Relaxed structures: amorphous Si39Bi38La23 oxide

A learned potential made each cell by melting and quenching, and DFT then relaxed it at 0 K.

A cell of the glass, with its volume free (Bi14La8O61Si14), relaxed in r2SCAN+rVV10:
97
Lattice="11.53 0 0 0 11.53 0 0 0 11.53" pbc="T T T"
La 2.399 1.06 0.188
O 0.006 0.58 0.354
O 10.001 3.542 0.634
O 4.102 6.628 0.588
O 6.29 9.028 0.598
O 8.632 6.228 0.716
O 4.5 11.504 0.773
Si 11.385 4.237 1.067
Bi 4.668 4.715 1.21
Bi 11.475 10.16 1.191
O 8.233 0.87 1.293
O 2.055 10.382 1.293
O 1.084 3.215 1.448
O 11.105 7.682 1.37
Bi 4.016 9.791 1.887
Bi 7.67 7.839 2.058
Bi 8.495 4.834 2.447
O 6.595 6.079 2.398
O 3.008 1.977 2.484
O 10.97 4.964 2.466
Si 2.113 3.37 2.718
O 3.121 4.644 2.665
Si 8.591 0.708 2.833
O 10.036 11.452 3.018
Bi 11.26 6.904 3.357
O 9.138 6.628 3.5
O 4.281 11.339 3.512
O 7.501 11.265 3.629
O 8.701 2.125 3.662
O 0.196 9.546 3.739
Si 3.183 0.968 3.798
O 6.488 8.867 4.071
O 1.758 0.338 4.194
O 1.445 3.338 4.16
O 3.193 8.627 4.233
O 9.161 9.324 4.25
Si 10.438 10.382 4.222
Si 7.659 9.888 4.574
O 3.781 1.887 5.006
O 7.797 4.139 5.028
Si 8.544 2.691 5.227
La 5.657 0.452 5.548
O 5.291 5.049 5.457
Bi 4.854 8.082 5.46
Bi 1.785 9.649 5.48
O 10.579 11.213 5.58
La 0.609 1.723 5.713
O 2.11 6.229 5.741
La 3.192 4.215 5.804
O 10.002 2.863 5.932
O 7.726 1.575 6.033
O 10.899 5.812 6.003
Si 6.759 4.975 6.094
O 0.293 8.162 6.07
O 7.532 10.322 6.099
O 7.287 6.506 6.275
O 4.645 9.989 6.361
Si 0.754 6.647 6.468
Bi 9.203 7.324 6.847
O 1.238 3.499 7.007
La 9.116 0.161 7.435
O 6.806 4.058 7.435
O 5.15 1.08 7.642
Bi 10.761 4.237 7.694
O 2.573 8.786 7.672
O 2.552 1.091 7.785
O 11.41 0.765 7.992
O 0.761 6.415 8.099
O 9.502 9.373 8.2
O 3.793 3.435 8.293
Si 3.971 1.837 8.43
O 9.268 5.928 8.422
La 3.987 10.394 8.661
Si 1.248 0.84 8.842
O 9.257 2.886 8.848
Bi 1.573 8.075 9.319
Bi 7.642 4.208 9.364
O 3.181 6.44 9.597
O 1.739 11.053 9.649
Bi 2.219 4.28 9.67
O 6.08 10.029 9.683
O 1.189 2.149 9.842
Si 9.282 9.617 9.783
O 4.102 1.189 9.915
O 8.771 11.168 9.928
O 5.718 7.377 10.101
O 8.15 8.521 10.329
O 7.176 2.438 10.513
Si 6.534 8.739 10.546
Si 4.152 7.266 10.629
O 3.506 8.762 10.562
O 10.592 9.267 10.681
La 9.787 1.66 10.909
La 6.361 0.489 11.138
Bi 10.331 6.839 11.089
O 3.406 3.693 11.332
O 0.364 5.216 11.402

A cell of the glass, with its volume free (Bi13La9O61Si14), relaxed in r2SCAN+rVV10:
97
Lattice="11.3752 0 0 0 11.3752 0 0 0 11.3752" pbc="T T T"
O 11.205 2.677 0.112
O 6.233 3.797 0.189
La 6.777 1.325 0.335
O 2.85 2.478 0.352
O 1.396 9.191 0.419
O 7.644 8.36 0.72
Si 9.869 3.313 0.832
Bi 9.189 6.517 0.76
Si 0.114 8.347 0.847
Bi 10.063 11.317 0.956
O 8.843 2.106 1.111
O 3.52 11.341 1.199
Bi 5.416 5.352 1.311
O 10.329 9.2 1.574
O 2.159 4.953 1.703
O 0.5 7.087 1.848
O 3.178 7.358 1.899
O 10.469 3.972 2.195
O 8.327 11.089 2.25
La 1.36 2.812 2.26
Si 1.926 6.423 2.309
O 7.305 5.957 2.427
O 0.608 0.559 2.879
O 6.411 1.411 2.928
Bi 7.729 8.731 3.071
Bi 2.567 11.054 3.157
O 5.69 8.444 3.313
O 3.151 1.713 3.448
Si 7.692 0.611 3.469
O 5.671 4.304 3.457
Si 7.04 5.122 3.859
O 1.74 6.319 3.985
Bi 10.39 4.959 4.154
O 8.296 4.221 4.295
O 8.759 1.461 4.356
O 0.661 3.574 4.439
Bi 4.645 7.009 4.441
O 7.171 10.677 4.39
La 4.897 2.408 4.636
O 2.441 8.711 4.741
O 6.571 6.14 5.04
La 10.955 0.783 5.102
Si 1.436 7.486 5.135
O 11.204 7.698 5.094
O 8.593 7.946 5.134
O 10.201 10.1 5.213
O 1.892 0.01 5.605
O 4.75 10.807 5.564
Si 9.96 8.608 5.721
Si 6.362 10.883 5.821
O 6.512 1.124 6.09
O 10.29 4.128 6.226
O 4.966 8.049 6.246
O 3.894 4.978 6.333
Bi 8.248 2.492 6.37
O 3.29 2.223 6.473
La 1.636 4.324 6.583
O 1.825 7.03 6.63
Bi 3.4 9.446 6.578
Si 2.151 1.124 6.753
O 0.769 1.96 6.987
O 5.965 3.443 6.966
O 7.034 10.038 6.99
O 9.438 0.942 7.201
La 7.17 7.51 7.159
O 9.878 8.505 7.364
Si 4.965 4.645 7.485
Si 9.973 4.856 7.664
O 8.57 5.615 7.68
O 11.316 5.645 8.026
O 2.502 0.281 8.11
O 5.823 5.808 8.185
Bi 5.13 1.685 8.354
La 8.898 10.518 8.567
O 9.714 3.57 8.681
O 4.311 3.784 8.807
La 0.569 7.72 8.798
O 0.124 10.477 8.981
O 1.483 3.63 9.089
O 2.474 9.327 9.2
O 6.987 1.995 9.337
Bi 11.287 2.185 9.27
Si 1.69 10.745 9.256
O 6.99 8.732 9.414
La 7.409 4.361 9.523
O 2.331 6.697 10.238
O 4.608 0.968 10.445
O 7.954 6.524 10.417
O 1.911 0.365 10.531
Bi 2.858 4.449 10.478
Si 6.934 7.809 10.725
O 8.64 11.271 10.734
O 10.765 7.602 10.919
O 5.517 7.055 11.135
Bi 3.343 8.326 11.233
Si 3.24 0.949 11.332
O 9.197 4.47 11.298

A cell of the glass, with its volume free (Bi14La8O61Si14), relaxed in r2SCAN+rVV10:
97
Lattice="11.4241 0 0 0 11.4241 0 0 0 11.4241" pbc="T T T"
Bi 8.871 2.698 0.226
O 10.488 9.382 0.192
Si 11.009 7.831 0.373
O 1.598 3.397 0.577
O 9.216 4.952 0.596
Si 6.843 7.388 0.82
O 0.32 1.177 0.908
O 1.122 7.938 0.945
La 3.609 8.864 1.009
Bi 5.633 0.67 1.458
O 4.311 4.751 1.467
O 3.991 2.041 1.631
O 5.825 8.322 1.614
Bi 2.117 5.949 1.691
O 10.196 7.156 1.717
Si 9.165 5.86 1.908
O 9.159 0.51 2.032
O 7.635 6.522 2.008
La 11.175 10.537 2.169
O 2.133 10.632 2.283
Si 4.452 3.442 2.379
O 4.647 10.687 2.644
O 6.051 3.065 2.67
O 3.375 7.285 2.746
La 1.62 2.201 2.831
O 9.372 5.319 3.396
O 8.542 9.314 3.415
O 6.957 0.173 3.495
Si 8.483 0.714 3.46
Si 3.212 10.839 3.485
O 8.245 2.354 3.799
O 3.674 3.665 3.769
Bi 5.917 6.11 3.819
O 0.125 0.79 3.875
O 0.154 3.619 4.014
O 1.298 6.014 4.056
Si 6.72 2.888 4.157
O 3.001 0.771 4.323
Bi 9.51 7.686 4.303
O 11.419 9.128 4.335
Bi 6.569 9.585 4.315
O 3.311 9.617 4.536
O 6.921 4.4 4.749
O 9.259 0.238 4.819
Si 0.767 4.782 4.936
O 7.254 7.327 4.932
La 2.679 7.497 5.213
Si 10.764 0.766 5.266
O 5.97 2.098 5.313
La 9.337 3.968 5.44
O 4.777 6.124 5.725
Si 0.069 9.465 5.931
O 1.913 4.162 5.976
O 11.05 5.302 6.023
O 10.602 2.078 6.17
O 5.221 10.959 6.155
O 0.003 11.067 6.25
La 4.258 3.575 6.281
O 7.571 9.83 6.388
O 10.04 8.822 6.469
Bi 3.16 10.987 6.562
O 1.334 8.881 6.677
Bi 6.7 0.544 7.169
O 4.046 8.514 7.153
O 3.342 1.692 7.278
Bi 5.833 7.259 7.299
Si 8.81 9.44 7.373
O 2.015 6.419 7.509
O 8.648 2.827 7.755
Bi 1.191 4.623 7.981
O 7.418 5.152 7.951
O 5.994 2.798 8.144
O 9.252 10.815 8.151
Si 7.37 3.602 8.487
Bi 10.193 1.471 8.572
O 8.42 8.404 8.557
O 3.103 3.97 8.661
O 4.536 6.407 8.768
Bi 2.879 7.874 8.866
O 3.631 10.999 8.885
O 6.312 10.87 9.195
Bi 3.437 1.901 9.381
O 1.342 1.711 9.817
Si 4.853 10.427 9.8
La 8.606 6.233 9.893
O 7.732 3.748 10.088
O 4.669 8.856 10.115
O 8.831 1.026 10.228
La 8.518 10.127 10.407
O 10.729 6.946 10.491
O 10.7 2.943 10.555
Bi 4.591 5.141 10.565
O 6.339 6.281 11.149
Si 0.695 2.316 11.223
O 3.187 6.586 11.192
O 4.606 11.089 11.298
O 7.996 8.106 11.373

A cell of the glass, with its volume free (Bi14La8O61Si14), relaxed in r2SCAN+rVV10:
97
Lattice="11.436 0 0 0 11.436 0 0 0 11.436" pbc="T T T"
O 8.274 5.382 0.199
O 10.515 6.618 0.203
O 3.095 4.911 0.537
La 7.414 2.659 0.641
O 9.086 0.77 0.667
Si 10.469 1.585 0.798
La 6.464 7.451 0.93
O 2.699 0.861 0.996
O 7.021 9.771 0.973
Si 1.429 11.304 1.117
Si 4.532 4.444 1.171
O 10.055 3.075 1.269
O 10.262 9.209 1.324
Bi 5.38 10.969 1.589
O 0.127 0.764 1.754
Bi 2.887 6.828 1.855
O 4.917 5.822 1.995
O 4.36 3.126 2.1
O 1.531 10.025 2.082
Bi 2.286 2.681 2.215
La 9.737 5.2 2.227
O 8.457 7.44 2.342
O 6.636 1.003 2.393
O 7.473 4.039 2.505
O 1.2 5.569 2.479
Si 9.65 8.49 2.654
O 5.443 8.629 2.96
O 10.761 7.428 3.381
O 2.241 1.203 3.742
O 9.428 9.609 3.79
O 11.143 4.05 3.93
Si 1.071 4.926 3.979
O 3.379 7.195 4.026
La 0.324 10.743 4.034
Bi 8.07 0.234 4.074
Si 7.38 3.882 4.113
O 2.415 4.093 4.317
Si 4.807 7.992 4.294
O 8.183 2.506 4.575
O 8.329 5.112 4.669
O 5.95 3.764 4.848
O 10.133 0.753 4.92
O 5.739 6.76 4.926
Bi 7.924 7.233 5.022
Si 11.286 7.341 4.967
O 0.943 6.142 5.074
Si 2.461 1.069 5.356
O 0.497 8.757 5.353
O 2.248 10.902 5.517
La 4.173 5.101 5.588
O 4.613 8.992 5.575
Bi 10.163 2.709 5.733
O 10.039 6.947 5.917
O 6.883 11.38 5.87
O 3.725 1.799 6.035
O 1.114 1.729 6.102
La 6.047 2.077 6.628
La 2.465 8.881 6.701
O 7.697 7.907 7.064
O 8.503 2.435 7.264
La 6.186 9.584 7.293
O 3.045 6.274 7.42
O 5.102 4.027 7.635
Bi 1.983 2.957 7.662
O 0.698 7.352 7.969
Bi 9.93 7.817 8.056
O 11.318 2.758 8.27
O 1.88 10.304 8.368
O 4.98 0.328 8.465
Si 1.858 6.385 8.536
O 4.281 8.919 8.731
Si 8.584 1.949 8.798
O 9.299 0.526 9.039
O 1.412 4.923 9.043
Bi 0.131 0.37 9.106
O 6.96 1.744 9.142
O 2.235 1.5 9.179
O 9.605 6.024 9.255
Bi 4.356 4.671 9.528
O 6.969 10.455 9.455
Si 6.151 0.404 9.614
Bi 3.238 11.053 9.739
O 5.213 6.599 9.802
O 2.582 7.181 9.827
O 10.639 9.188 9.834
O 8.927 3.076 9.913
Si 4.123 7.827 9.935
Bi 10.925 3.925 10.055
O 8.23 7.844 10.658
Si 9.103 6.473 10.776
O 11.331 1.806 10.853
Bi 8.655 10.141 10.975
O 5.713 0.724 11.134
O 1.041 10.761 11.051
O 5.561 4.1 11.367
O 4.317 8.435 11.42
Bi 0.373 8.472 11.404

A cell of the glass, with its volume free (Bi14La8O63Si15), relaxed in r2SCAN+rVV10:
100
Lattice="11.6973 0 0 0 11.6973 0 0 0 11.6973" pbc="T T T"
O 5.665 5.638 0.017
O 8.408 1.043 0.173
Si 2.375 8.361 0.235
O 6.837 8.621 0.858
La 7.091 3.826 1.033
O 9.468 3.362 1.145
O 3.601 9.077 1.113
O 10.656 5.64 1.231
O 1.126 8.014 1.201
Bi 9.156 7.975 1.414
O 1.844 11.323 1.4
O 6.989 11.187 1.64
Si 8.12 0.713 1.751
Si 10.397 4.223 2.116
Bi 1.799 5.211 2.105
Si 6.802 9.663 2.158
Bi 0.44 0.993 2.282
La 5.467 6.769 2.358
O 9.448 0.221 2.536
O 7.311 1.91 2.527
O 0.117 3.583 2.485
O 7.99 6.244 2.504
O 5.708 4.338 2.747
O 3.342 6.59 2.747
O 10.917 8.918 2.708
Bi 3.264 10.436 2.696
Si 0.699 8.188 2.772
O 8.229 9.24 2.873
O 5.522 9.341 3.047
O 2.173 1.764 3.231
O 0.686 6.666 3.368
O 9.686 4.585 3.587
O 1.826 9.053 3.589
O 2.34 4.384 4.001
Si 8.669 5.854 3.95
Bi 9.954 10.362 4.122
O 0.079 11.584 4.097
La 6.038 2.845 4.345
Si 2.28 2.807 4.475
O 9.449 7.052 4.655
O 7.518 5.172 4.904
O 5.32 6.727 4.896
La 2.813 6.658 4.983
O 3.79 2.531 5.068
O 1.181 2.667 5.646
O 11.414 9.359 5.66
Si 6.264 5.81 5.828
Bi 1.36 10.609 5.93
La 11.019 3.944 6.195
O 5.541 4.391 6.168
O 2.731 8.528 6.329
O 0.73 5.847 6.439
O 5.842 1.716 6.604
Bi 10.181 7.735 6.654
O 8.617 9.188 6.653
O 6.859 6.586 7.128
Bi 4.054 3.221 7.191
O 3.179 5.372 7.204
Bi 6.571 8.93 7.229
O 9.538 5.353 7.255
Bi 9.857 0.443 7.355
O 0.205 11.651 7.512
Si 1.684 5.756 7.738
O 10.118 2.481 7.771
O 6.728 11.12 7.837
Si 5.96 0.815 7.923
Si 2.731 8.489 7.961
O 2.056 9.986 8.153
O 1.786 7.213 8.48
O 4.46 0.921 8.636
O 4.189 8.33 8.607
O 1.135 4.534 8.685
Bi 8.261 5.675 8.838
O 5.511 3.855 8.941
O 6.962 1.558 9.039
O 9.291 7.541 9.005
O 11.159 9.23 9.098
O 6.882 8.857 9.332
O 9.712 0.184 9.415
Bi 0.753 10.776 9.613
Si 6.418 2.873 9.842
Si 10.179 8.382 10.055
Si 1.36 3.919 10.212
Bi 4.259 5.517 10.151
O 10 4.938 10.333
La 7.763 10.927 10.33
La 9.887 2.429 10.407
O 0.541 2.574 10.449
O 7.739 3.61 10.366
O 2.959 3.797 10.532
Bi 4.028 0.913 10.735
La 5.062 8.751 10.7
O 2.096 9.343 10.698
O 5.352 11.044 10.882
O 10.979 7.316 11.008
O 9.372 9.302 11.13
O 5.577 2.358 11.162
O 0.804 5.132 11.185
Si 10.997 5.729 11.298
O 3.169 7.035 11.424

A cell of the glass, with its volume free (Bi13La9O61Si14), relaxed in r2SCAN+rVV10:
97
Lattice="11.3664 0 0 0 11.3664 0 0 0 11.3664" pbc="T T T"
Bi 7.051 5.669 0.043
Si 0.383 9.132 0.016
La 3.603 7.488 0.17
O 10.951 7.754 0.333
Bi 7.07 9.81 0.353
Bi 2.487 3.728 0.593
O 9.235 10.027 0.589
O 1.761 1.276 0.765
Bi 5.951 1.983 0.793
O 8.345 7.231 0.872
Bi 10.018 3.915 1.081
La 3.091 10.765 1.119
O 10.417 1.11 1.171
O 0.513 10.034 1.366
O 7.711 4.285 1.49
O 5.521 6.544 1.475
Si 9.868 7.244 1.467
O 2.25 5.716 1.551
Si 0.522 1.501 1.735
O 5.408 11.186 1.855
O 10.352 5.786 1.984
O 3.534 8.666 2.008
O 0.607 3.102 2.13
O 4.943 4.067 2.374
Bi 9.967 10.523 2.493
O 7.671 10.301 2.675
Si 5.189 5.594 2.765
O 9.934 8.237 2.805
O 9.453 3.207 3.146
Si 2.316 6.016 3.117
O 0.597 0.753 3.232
Si 6.231 10.858 3.214
O 3.896 6.295 3.55
O 2.98 10.989 3.505
Bi 7.444 3.606 3.591
O 1.55 7.348 3.575
O 6.406 5.71 3.893
O 5.633 9.551 3.988
O 1.895 4.76 4.099
O 6.351 0.745 4.243
Si 1.676 0.084 4.342
La 3.458 8.808 4.331
La 11.324 3.048 4.561
Bi 7.137 8.031 4.659
La 11.173 7.847 4.875
O 1.112 10.075 5.053
O 10.74 5.449 5.154
O 1.951 1.334 5.312
O 8.193 4.551 5.54
Si 2.324 4.798 5.7
O 10.212 1.643 5.948
O 3.748 4.095 5.88
O 8.937 7.141 5.863
O 5.445 7.475 5.903
Si 9.374 5.56 5.98
O 2.292 6.398 6.102
Bi 6.489 0.292 6.4
O 4.708 10.463 6.446
O 1.253 3.913 6.513
La 5.781 4.996 6.451
O 7.391 9.341 6.591
O 5.734 2.484 7.017
La 3.17 1.99 7.181
O 0.533 7.971 7.306
Si 10.55 1.226 7.457
Si 1.96 7.229 7.485
O 9.72 5.346 7.607
O 3.017 8.468 7.578
Bi 5.244 8.747 7.662
O 10.197 11.028 7.805
O 0.79 1.353 7.906
Bi 8.984 8.829 8.045
O 4.551 5.838 8.243
O 7.29 4.559 8.252
La 1.239 10.267 8.272
O 9.833 2.267 8.52
Si 8.511 5.516 8.748
O 1.998 6.149 8.721
O 5.775 0.402 8.766
Bi 7.116 2.412 8.8
O 2.832 3.662 8.787
La 0.213 3.892 8.755
O 7.914 7.031 8.752
O 3.154 0.087 8.87
Si 3.355 5.165 9.073
O 8.054 9.959 9.582
Si 4.542 0.004 9.736
O 11.106 9.92 10.079
O 9.106 5.009 10.157
Bi 9.518 0.128 10.367
O 6.229 3.301 10.494
O 4.688 9.894 10.462
O 3.613 5.277 10.666
O 1.906 8.943 10.818
O 0.718 4.035 10.9
O 4.376 1.094 10.975
O 7.39 0.577 11.33
